Relaxed structures: P63/mmc MnSb(10-11) on P4/nmm PbClF(001)

3 cells of MnSb(10-11) on 5 of PbClF(001), with [01-1-1] along [120]; the film is strained by +4.5% and −4.7% in the plane and +0.1% along its normal. The learned potential PET-MAD placed the film on the substrate, for up to three pairs of terminations. DFT then relaxed up to 6 Å on each side of the interface, with the rest of the substrate held and the rest of the film rigid, and the same atoms of each slab alone.

The strained slab of P63/mmc MnSb(10-11) alone (24 Mn and 24 Sb atoms), relaxed in r2SCAN+rVV10:
48
Lattice="4.0876 8.1752 0 -8.1752 4.0876 0 0 0 24" pbc="T T F"
Mn -1.555 2.651 6.798
Mn -2.918 6.739 6.798
Mn -4.28 10.826 6.798
Sb -6.082 3.413 7.803
Sb 0.731 3.413 7.803
Sb -0.632 7.501 7.803
Sb -2.944 4.459 8.214
Mn -5.248 5.962 8.223
Mn 1.565 5.962 8.223
Sb -4.306 8.547 8.214
Sb 2.506 8.547 8.214
Mn 0.202 10.05 8.223
Mn -7.475 5.22 9.577
Mn -0.662 5.22 9.577
Mn -2.025 9.308 9.577
Sb -5.221 5.971 10.982
Sb 1.591 5.971 10.982
Sb 0.229 10.059 10.982
Mn -2.892 4.477 11.071
Mn -4.254 8.565 11.071
Mn 2.559 8.565 11.071
Sb -0.571 2.979 11.344
Sb -1.934 7.067 11.344
Sb -3.296 11.155 11.344
Mn -5.103 3.74 12.633
Mn 1.71 3.74 12.633
Mn 0.347 7.827 12.633
Sb -2.861 4.487 13.9
Sb -4.224 8.575 13.9
Sb 2.589 8.575 13.9
Mn -0.505 3.001 14.153
Mn -1.868 7.089 14.153
Mn -3.23 11.177 14.153
Sb -6.325 5.604 14.406
Sb 0.488 5.604 14.406
Sb -0.874 9.691 14.406
Mn -2.72 2.263 15.673
Mn -4.083 6.351 15.673
Mn 2.73 6.351 15.673
Sb -0.478 3.01 16.94
Sb -1.841 7.098 16.94
Sb -3.203 11.186 16.94
Mn -6.298 5.612 17.193
Mn 0.515 5.613 17.193
Mn -0.847 9.7 17.193
Sb -3.942 4.127 17.446
Sb -5.304 8.214 17.446
Sb 1.509 8.214 17.446

The interface (30 Cl, 30 F, 24 Mn, 30 Pb and 24 Sb atoms), relaxed in r2SCAN+rVV10:
138
Lattice="4.0876 8.1752 0 -8.1752 4.0876 0 0 0 46.08" pbc="T T F"
Cl -6.126 4.093 6.584
Cl -2.038 4.093 6.584
Cl -6.126 8.18 6.584
Cl -2.038 8.18 6.584
Cl 2.05 8.18 6.584
Pb -0.006 2.035 7.67
Pb -4.094 6.123 7.67
Pb -0.006 6.123 7.67
Pb -4.094 10.211 7.67
Pb -0.006 10.211 7.67
F 0.001 0.006 9.166
F -2.042 2.047 9.162
F -4.086 4.093 9.166
F 0.001 4.093 9.166
F -6.129 6.135 9.162
F -2.042 6.135 9.162
F 2.046 6.135 9.162
F -4.086 8.181 9.166
F 0.001 8.181 9.166
F -2.042 10.223 9.162
Pb -6.131 4.089 10.648
Pb -2.044 4.089 10.648
Pb 2.044 4.089 10.648
Pb -2.044 8.177 10.648
Pb 2.044 8.177 10.648
Cl -4.088 2.044 11.715
Cl 0 2.044 11.715
Cl -4.088 6.131 11.715
Cl 0 6.131 11.715
Cl -4.088 10.219 11.715
Cl -6.131 4.088 13.856
Cl -2.044 4.088 13.856
Cl 2.044 4.088 13.856
Cl -2.044 8.175 13.856
Cl 2.044 8.175 13.856
Pb -4.088 2.044 14.901
Pb 0 2.044 14.901
Pb -4.088 6.131 14.901
Pb 0 6.131 14.901
Pb -4.088 10.219 14.901
F 0 0 16.383
F -2.044 2.044 16.383
F -4.088 4.088 16.383
F 0 4.088 16.383
F -6.131 6.131 16.383
F -2.044 6.131 16.383
F 2.044 6.131 16.383
F -4.088 8.175 16.383
F 0 8.175 16.383
F -2.044 10.219 16.383
Pb -6.131 4.088 17.864
Pb -2.044 4.088 17.864
Pb 2.044 4.088 17.864
Pb -2.044 8.175 17.864
Pb 2.044 8.175 17.864
Cl -4.088 2.044 18.909
Cl 0 2.044 18.909
Cl -4.088 6.131 18.909
Cl 0 6.131 18.909
Cl -4.088 10.219 18.909
Cl -6.131 4.088 21.05
Cl -2.044 4.088 21.05
Cl 2.044 4.088 21.05
Cl -2.044 8.175 21.05
Cl 2.044 8.175 21.05
Pb -0.004 2.026 22.106
Pb -4.098 6.148 22.059
Pb 0.028 6.116 22.101
Pb -4.106 10.224 22.12
Pb 0.009 10.206 22.064
F -2.042 2.057 23.508
F -2.06 6.121 23.507
F -0.035 8.16 23.499
F -8.122 4.103 23.619
F -4.154 4.111 23.551
F 0.008 4.053 23.56
F -6.122 6.125 23.649
F 2.086 6.086 23.584
F -4.094 8.171 23.588
F -2.068 10.273 23.583
Pb -6.133 4.084 24.997
Pb -2.045 4.063 24.966
Pb -2.019 8.146 24.98
Pb 2.031 4.086 25.132
Pb 1.984 8.169 25.18
Cl -0.028 10.153 25.885
Cl -0.016 6.085 25.952
Cl -0.185 2.136 26.201
Cl -3.855 6.146 26.189
Cl -4.082 10.235 26.183
Sb 1.694 7.889 28.615
Mn -3.039 6.409 28.735
Sb -5.51 7.783 28.692
Sb -3.759 3.674 28.802
Mn -4.206 10.224 28.752
Mn -1.298 2.254 28.851
Sb -1.908 8.836 29.038
Sb -0.794 4.906 29.147
Sb -7.412 4.57 29.159
Mn -5.172 5.543 30.327
Mn 1.598 5.652 30.28
Mn 0.358 9.598 30.313
Sb -2.908 6.312 31.641
Sb -4.268 10.388 31.627
Sb -1.513 2.227 31.701
Mn -1.945 8.895 31.81
Mn -7.366 4.795 31.883
Mn -0.585 4.835 31.882
Sb -5.019 3.297 32.04
Sb -6.425 7.437 32.025
Sb 0.39 7.422 32.073
Mn -2.791 4.081 33.41
Mn 2.669 8.145 33.4
Mn -4.16 8.158 33.388
Sb -7.322 4.83 34.626
Sb -0.509 4.83 34.626
Sb -1.871 8.917 34.626
Mn -4.965 3.344 34.879
Mn -6.328 7.432 34.879
Mn 0.485 7.432 34.879
Sb -2.61 1.859 35.133
Sb -3.972 5.946 35.133
Sb 2.841 5.946 35.133
Mn -0.368 2.606 36.399
Mn -1.73 6.694 36.399
Mn -3.093 10.781 36.399
Sb -4.939 3.353 37.666
Sb -6.301 7.441 37.666
Sb 0.512 7.441 37.666
Mn -2.583 1.868 37.919
Mn -3.945 5.955 37.919
Mn 2.868 5.955 37.919
Sb -0.227 0.382 38.172
Sb -1.589 4.47 38.172
Sb -2.952 8.557 38.172
Mn -6.16 5.217 39.439
Mn 0.653 5.217 39.439
Mn -0.71 9.305 39.439

The strained slab of P63/mmc MnSb(10-11) alone (24 Mn and 24 Sb atoms), relaxed in r2SCAN+rVV10:
48
Lattice="4.0876 8.1752 0 -8.1752 4.0876 0 0 0 24" pbc="T T F"
Sb -3.795 3.729 6.678
Sb -5.157 7.816 6.678
Sb 1.656 7.816 6.678
Mn -1.473 2.231 6.983
Sb -7.47 4.774 7.008
Sb -0.657 4.774 7.008
Mn -2.835 6.319 6.983
Sb -2.02 8.862 7.008
Mn -4.198 10.406 6.983
Mn -5.188 5.535 8.302
Mn 1.625 5.535 8.302
Mn 0.262 9.623 8.302
Sb -1.6 2.19 9.729
Sb -2.962 6.277 9.729
Sb -4.325 10.365 9.729
Mn -7.446 4.783 9.816
Mn -0.633 4.783 9.816
Mn -1.995 8.87 9.816
Sb -5.091 3.297 10.046
Sb -6.453 7.384 10.046
Sb 0.359 7.384 10.046
Mn -2.845 4.045 11.414
Mn -4.208 8.133 11.414
Mn 2.605 8.133 11.414
Sb -7.38 4.804 12.633
Sb -0.567 4.804 12.633
Sb -1.93 8.892 12.633
Mn -5.024 3.319 12.887
Mn -6.387 7.406 12.887
Mn 0.426 7.406 12.887
Sb -2.668 1.833 13.14
Sb -4.031 5.921 13.14
Sb 2.782 5.921 13.14
Mn -0.426 2.58 14.406
Mn -1.789 6.668 14.406
Mn -3.151 10.756 14.406
Sb -4.997 3.328 15.673
Sb -6.36 7.415 15.673
Sb 0.453 7.415 15.673
Mn -2.641 1.842 15.926
Mn -4.004 5.93 15.926
Mn 2.809 5.93 15.926
Sb -0.285 0.357 16.18
Sb -1.648 4.444 16.18
Sb -3.01 8.532 16.18
Mn -6.219 5.191 17.446
Mn 0.594 5.191 17.446
Mn -0.768 9.279 17.446
